Relaxed crystal structures

Cs4Cd3Te7 (Cm), relaxed in r2SCAN+rVV10:
{"group": "Cm", "cell": {"a": 9.438, "b": 9.226, "c": 13.464, "beta": 82.43}, "sites": [["Cd", "2a", 0, 0, 0], ["Cd", "4b", 0.25, 0.2479, -0.0012], ["Te", "2a", 0.2195, 0, 0.1282], ["Te", "2a", 0.7304, 0, 0.1262], ["Te", "4b", 0.0224, 0.2504, 0.8752], ["Cs", "4b", -0.0534, 0.2614, 0.279], ["Cs", "2a", 0.3391, 0, 0.6762], ["Cs", "2a", 0.7935, 0, 0.7333], ["Te", "2a", 0.0052, 0, 0.4861], ["Te", "4b", 0.1551, 0.255, 0.5101]]}

Cs8Cd9Te15 (Cm), relaxed in r2SCAN+rVV10:
{"group": "Cm", "cell": {"a": 9.37, "b": 9.29, "c": 28.882, "beta": 86.47}, "sites": [["Cd", "2a", 0, 0, 0], ["Cd", "4b", 0.2499, 0.25, 0.0005], ["Te", "4b", 0.9888, 0.2501, 0.0587], ["Te", "2a", 0.26, 0, 0.9422], ["Te", "2a", 0.762, 0, 0.9421], ["Cs", "2a", 0.2207, 0, 0.1339], ["Cs", "2a", 0.7285, 0, 0.1338], ["Cs", "4b", 0.0256, 0.2474, 0.8653], ["Cd", "2a", 0.9489, 0, 0.268], ["Cd", "4b", 0.1989, 0.2499, 0.269], ["Te", "4b", 0.9599, 0.252, 0.211], ["Te", "2a", 0.1826, 0, 0.3275], ["Te", "2a", 0.6925, 0, 0.3277], ["Cs", "4b", 0.9239, 0.2615, 0.3988], ["Te", "2a", 0.0017, 0, 0.494], ["Te", "4b", 0.1553, 0.2527, 0.5053], ["Cs", "2a", 0.3541, 0, 0.5839], ["Cs", "2a", 0.8156, 0, 0.6089], ["Cd", "2a", 0.0518, 0, 0.7327], ["Cd", "4b", 0.3017, 0.248, 0.7313], ["Te", "2a", 0.2898, 0, 0.7907], ["Te", "2a", 0.79, 0, 0.7897], ["Te", "4b", 0.062, 0.2468, 0.6735]]}

Cs6Cd6Te11 (Pmc21), relaxed in r2SCAN+rVV10:
{"group": "Pmc2_1", "cell": {"a": 20.857, "b": 6.758, "c": 13.084}, "sites": [["Cd", "4c", 0.1848, 0.752, 0], ["Cd", "4c", 0.1865, 0.7475, 0.2727], ["Cd", "4c", 0.185, 0.7544, 0.7275], ["Te", "4c", 0.2668, 0.9743, 0.1298], ["Te", "4c", 0.2666, 0.5299, 0.8693], ["Te", "4c", 0.1044, 0.9802, 0.8697], ["Te", "4c", 0.1046, 0.5222, 0.1304], ["Cs", "2a", 0, 0.0178, 0.1219], ["Cs", "2a", 0, 0.4837, 0.8781], ["Cs", "4c", 0.3579, 0.4731, 0.1205], ["Cs", "4c", 0.3762, -0.0381, 0.3735], ["Te", "2b", 0.5, 1.1248, 0.1636], ["Te", "2b", 0.5, 0.2629, 0.512], ["Te", "2b", 0.5, 0.426, 0.3158]]}

Cs6Cd6Te11 (P1), no spin, relaxed in r2SCAN+rVV10:
{"group": "P1", "cell": {"a": 6.723, "b": 13.12, "c": 21.271, "alpha": 86.31, "beta": 96.4, "gamma": 89.12}, "sites": [["Cd", "1a", 0.057, 0.983, 0.1835], ["Cd", "1a", 0.0576, 0.2542, 0.1836], ["Cd", "1a", 0.0559, 0.7115, 0.1833], ["Cd", "1a", 0.556, 0.4825, 0.1828], ["Cd", "1a", 0.5562, 0.2111, 0.1845], ["Cd", "1a", 0.5566, 0.7539, 0.1847], ["Cd", "1a", 0.9222, 0.0224, 0.8173], ["Cd", "1a", 0.9246, 0.2923, 0.8175], ["Cd", "1a", 0.9232, 0.75, 0.8139], ["Cd", "1a", 0.429, 0.5232, 0.8171], ["Cd", "1a", 0.4298, 0.2499, 0.8159], ["Cd", "1a", 0.4284, 0.7944, 0.8172], ["Te", "1a", 0.3134, 0.1021, 0.2641], ["Te", "1a", 0.8571, 0.8463, 0.2639], ["Te", "1a", 0.3567, 0.603, 0.2641], ["Te", "1a", 0.8128, 0.3447, 0.2643], ["Te", "1a", 0.1275, 0.1587, 0.7388], ["Te", "1a", 0.6659, 0.9042, 0.7368], ["Te", "1a", 0.1796, 0.6635, 0.7353], ["Te", "1a", 0.6221, 0.3998, 0.7361], ["Te", "1a", 0.2533, 0.8597, 0.1035], ["Te", "1a", 0.803, 0.1232, 0.1035], ["Te", "1a", 0.3003, 0.3615, 0.1038], ["Te", "1a", 0.7556, 0.621, 0.104], ["Te", "1a", 0.1772, 0.8811, 0.8974], ["Te", "1a", 0.7292, 0.1446, 0.8992], ["Te", "1a", 0.226, 0.385, 0.896], ["Te", "1a", 0.6868, 0.6428, 0.8966], ["Cs", "1a", 0.2606, 0.125, -0.0017], ["Cs", "1a", 0.7198, 0.8799, -0.0011], ["Cs", "1a", 0.2238, 0.6239, -0.0016], ["Cs", "1a", 0.7589, 0.3817, -0.0011], ["Cs", "1a", 0.8434, 0.0901, 0.3597], ["Cs", "1a", 0.8812, 0.5896, 0.3589], ["Cs", "1a", 0.3596, 0.3377, 0.3628], ["Cs", "1a", 0.3954, 0.8355, 0.362], ["Te", "1a", 0.2478, 0.0015, 0.489], ["Te", "1a", 0.2583, 0.5022, 0.4984], ["Te", "1a", 0.1431, 0.203, 0.5067], ["Te", "1a", 0.1592, 0.708, 0.5054], ["Te", "1a", 0.6563, 0.9582, 0.5084], ["Te", "1a", 0.6651, 0.4585, 0.5034], ["Cs", "1a", 0.6441, 0.1883, 0.6091], ["Cs", "1a", 0.6575, 0.6851, 0.611], ["Cs", "1a", 0.0894, 0.4184, 0.6516], ["Cs", "1a", 0.1285, 0.9215, 0.6476]]}

Cs6Cd6Te11 (P1), relaxed in r2SCAN+rVV10:
{"group": "P1", "cell": {"a": 6.724, "b": 13.119, "c": 21.272, "alpha": 86.31, "beta": 96.4, "gamma": 89.13}, "sites": [["Cd", "1a", 0.057, 0.983, 0.1835], ["Cd", "1a", 0.0576, 0.2542, 0.1836], ["Cd", "1a", 0.0559, 0.7115, 0.1833], ["Cd", "1a", 0.556, 0.4825, 0.1828], ["Cd", "1a", 0.5562, 0.2111, 0.1844], ["Cd", "1a", 0.5566, 0.7539, 0.1847], ["Cd", "1a", 0.9222, 0.0225, 0.8173], ["Cd", "1a", 0.9245, 0.2924, 0.8175], ["Cd", "1a", 0.9232, 0.7501, 0.8139], ["Cd", "1a", 0.429, 0.5233, 0.8171], ["Cd", "1a", 0.4298, 0.2499, 0.8159], ["Cd", "1a", 0.4285, 0.7945, 0.8171], ["Te", "1a", 0.3134, 0.1022, 0.2641], ["Te", "1a", 0.8571, 0.8463, 0.2639], ["Te", "1a", 0.3567, 0.6029, 0.2641], ["Te", "1a", 0.8129, 0.3447, 0.2643], ["Te", "1a", 0.1274, 0.1588, 0.7388], ["Te", "1a", 0.6659, 0.9042, 0.7368], ["Te", "1a", 0.1795, 0.6635, 0.7354], ["Te", "1a", 0.6221, 0.3999, 0.7361], ["Te", "1a", 0.2533, 0.8597, 0.1035], ["Te", "1a", 0.803, 0.1232, 0.1035], ["Te", "1a", 0.3003, 0.3615, 0.1038], ["Te", "1a", 0.7556, 0.621, 0.104], ["Te", "1a", 0.1772, 0.8812, 0.8974], ["Te", "1a", 0.7292, 0.1447, 0.8992], ["Te", "1a", 0.226, 0.385, 0.896], ["Te", "1a", 0.6868, 0.6429, 0.8966], ["Cs", "1a", 0.2606, 0.1251, -0.0017], ["Cs", "1a", 0.7198, 0.88, -0.0011], ["Cs", "1a", 0.2238, 0.624, -0.0017], ["Cs", "1a", 0.7589, 0.3817, -0.0011], ["Cs", "1a", 0.8434, 0.0901, 0.3597], ["Cs", "1a", 0.8812, 0.5896, 0.3589], ["Cs", "1a", 0.3596, 0.3377, 0.3628], ["Cs", "1a", 0.3954, 0.8356, 0.362], ["Te", "1a", 0.2477, 0.0015, 0.489], ["Te", "1a", 0.2584, 0.5021, 0.4984], ["Te", "1a", 0.1431, 0.203, 0.5067], ["Te", "1a", 0.1592, 0.7079, 0.5054], ["Te", "1a", 0.6562, 0.9582, 0.5084], ["Te", "1a", 0.6652, 0.4584, 0.5033], ["Cs", "1a", 0.644, 0.1883, 0.6091], ["Cs", "1a", 0.6574, 0.6851, 0.611], ["Cs", "1a", 0.0894, 0.4185, 0.6516], ["Cs", "1a", 0.1286, 0.9216, 0.6477]]}

Cs6Cd6Te11 (Pbam), relaxed in r2SCAN+rVV10:
{"group": "Pbam", "cell": {"a": 6.953, "b": 12.89, "c": 20.961}, "sites": [["Cd", "4e", 0, 0, 0.1838], ["Cd", "8i", 0.0027, 0.2739, 0.1844], ["Te", "8i", 0.2286, 0.1297, 0.2637], ["Te", "8i", 0.7758, 0.1317, 0.104], ["Cs", "4g", 0.2686, 0.1205, 0], ["Cs", "8i", 0.7425, 0.1226, 0.3633], ["Te", "2b", 0, 0, 0.5], ["Te", "4h", 0.3944, 0.092, 0.5]]}

Cs12Cd13Te22 (P2), relaxed in r2SCAN+rVV10:
{"group": "P2", "cell": {"a": 6.803, "b": 20.696, "c": 13.258, "beta": 91.81}, "sites": [["Cd", "1a", 0, 0.1864, 0], ["Cd", "1d", 0.5, 0.185, 0.5], ["Cd", "1c", 0.5, 0.1955, 0], ["Cd", "2e", 0.001, 0.1897, 0.2796], ["Cd", "2e", 0.4971, 0.1878, 0.2525], ["Cd", "1a", 0, 0.8152, 0], ["Cd", "1d", 0.5, 0.8125, 0.5], ["Cd", "2e", 0.004, 0.8128, 0.2712], ["Cd", "2e", 0.507, 0.817, 0.2267], ["Te", "2e", 0.2342, 0.2672, 0.1312], ["Te", "2e", 0.2644, 0.2684, 0.6195], ["Te", "2e", 0.755, 0.1106, 0.1278], ["Te", "2e", 0.2669, 0.1013, 0.3705], ["Te", "2e", 0.2298, 0.7361, 0.1326], ["Te", "2e", 0.2754, 0.7357, 0.6332], ["Te", "2e", 0.7754, 0.8982, 0.1285], ["Te", "2e", 0.2771, 0.8967, 0.3683], ["Cs", "2e", 0.2673, 0.9946, 0.1218], ["Cs", "2e", 0.2317, 0.993, 0.6218], ["Cs", "2e", 0.7142, 0.3794, 0.1392], ["Cs", "2e", 0.2411, 0.392, 0.3789], ["Cs", "2e", 0.7862, 0.6254, 0.1092], ["Cs", "2e", 0.2118, 0.6302, 0.3959], ["Te", "2e", 0.1483, 0.4802, 0.0791], ["Te", "2e", 0.4743, 0.5211, 0.2412], ["Te", "2e", 0.7818, 0.499, 0.3838]]}

Ba3CdTe5 (P63/m), relaxed in r2SCAN+rVV10:
{"group": "P6_3/m", "cell": {"a": 10.511, "c": 6.731}, "sites": [["Ba", "6h", 0.0067, 0.3723, 0.25], ["Cd", "2a", 0, 0, 0.25], ["Te", "4f", "1/3", "2/3", 0.542], ["Te", "6h", 0.2654, 0.2631, 0.25]]}

Cs6Cd6Te11 (P1), relaxed in r2SCAN+rVV10:
{"group": "P1", "cell": {"a": 6.72, "b": 13.12, "c": 21.872, "alpha": 103.85, "beta": 96.43, "gamma": 89.08}, "sites": [["Cd", "1a", 0.057, 0.075, 0.1835], ["Cd", "1a", 0.0591, 0.3454, 0.1836], ["Cd", "1a", 0.0539, 0.8042, 0.183], ["Cd", "1a", 0.5558, 0.5744, 0.1829], ["Cd", "1a", 0.5578, 0.3033, 0.1845], ["Cd", "1a", 0.5549, 0.847, 0.1846], ["Cd", "1a", 0.9235, 0.9307, 0.8171], ["Cd", "1a", 0.9274, 0.2004, 0.8175], ["Cd", "1a", 0.9229, 0.6563, 0.814], ["Cd", "1a", 0.431, 0.4303, 0.8172], ["Cd", "1a", 0.4324, 0.1571, 0.8157], ["Cd", "1a", 0.4281, 0.7014, 0.8174], ["Te", "1a", 0.3155, 0.2337, 0.264], ["Te", "1a", 0.8545, 0.9797, 0.2637], ["Te", "1a", 0.3541, 0.736, 0.2638], ["Te", "1a", 0.814, 0.4771, 0.2641], ["Te", "1a", 0.1302, 0.0269, 0.7386], ["Te", "1a", 0.6646, 0.7723, 0.7372], ["Te", "1a", 0.1797, 0.5294, 0.7359], ["Te", "1a", 0.6256, 0.2668, 0.7361], ["Te", "1a", 0.2524, 0.9114, 0.1031], ["Te", "1a", 0.8042, 0.1748, 0.1033], ["Te", "1a", 0.3016, 0.4132, 0.1039], ["Te", "1a", 0.7546, 0.6732, 0.104], ["Te", "1a", 0.1767, 0.8293, 0.8974], ["Te", "1a", 0.731, 0.0939, 0.8992], ["Te", "1a", 0.2281, 0.3322, 0.8963], ["Te", "1a", 0.6872, 0.5905, 0.8968], ["Cs", "1a", 0.2619, 0.1239, -0.0018], ["Cs", "1a", 0.7194, 0.8791, -0.0013], ["Cs", "1a", 0.2238, 0.6227, -0.0016], ["Cs", "1a", 0.7604, 0.381, -0.0009], ["Cs", "1a", 0.8499, 0.2717, 0.3613], ["Cs", "1a", 0.8747, 0.7699, 0.3575], ["Cs", "1a", 0.3616, 0.5185, 0.3608], ["Cs", "1a", 0.3908, 0.0185, 0.3633], ["Te", "1a", 0.25, 0.2484, 0.4946], ["Te", "1a", 0.2562, 0.7504, 0.4929], ["Te", "1a", 0.1521, 0.4589, 0.5067], ["Te", "1a", 0.1521, 0.9605, 0.5054], ["Te", "1a", 0.6589, 0.2117, 0.5082], ["Te", "1a", 0.664, 0.7103, 0.5034], ["Cs", "1a", 0.6487, 0.9891, 0.6094], ["Cs", "1a", 0.6547, 0.4932, 0.6107], ["Cs", "1a", 0.0953, 0.2426, 0.6504], ["Cs", "1a", 0.1245, 0.7427, 0.6489]]}
